Relaxed structures from a DFT study of the gas-phase protolysis MoO2Br2 + N2H4 → MoO2(NH2NH)Br + HBr

They can include metastable forms and fragments. Learned potentials proposed many of the starting structures.

A free molecule (1 Br, 3 H, 1 Mo, 2 N and 2 O atoms, singlet), relaxed in ωB97X-D3(BJ):
9
pbc="F F F"
Mo 0.544 0.822 0.481
Br 2.436 -0.489 1.282
N -0.437 0.105 -1.037
H -1.266 0.349 -1.562
N -0.503 -1.063 -0.255
H -0.029 -1.857 -0.667
H -1.413 -1.295 0.129
O 1.188 2.259 -0.09
O -0.521 1.169 1.721

An intermediate (2 Br, 4 H, 1 Mo, 2 N and 2 O atoms, singlet), relaxed in ωB97X-D3(BJ):
11
pbc="F F F"
Mo 0.753 0.389 1.095
Br 3.047 -0.217 0.631
Br -0.95 1.201 -2.578
O 0.686 2.047 1.13
O 0.397 -0.248 2.594
N 0.075 -0.762 -0.584
H 0.077 -0.313 -1.557
H 0.031 -1.777 -0.594
N -1.016 -0.123 0.076
H -1.39 0.56 -0.675
H -1.709 -0.758 0.462
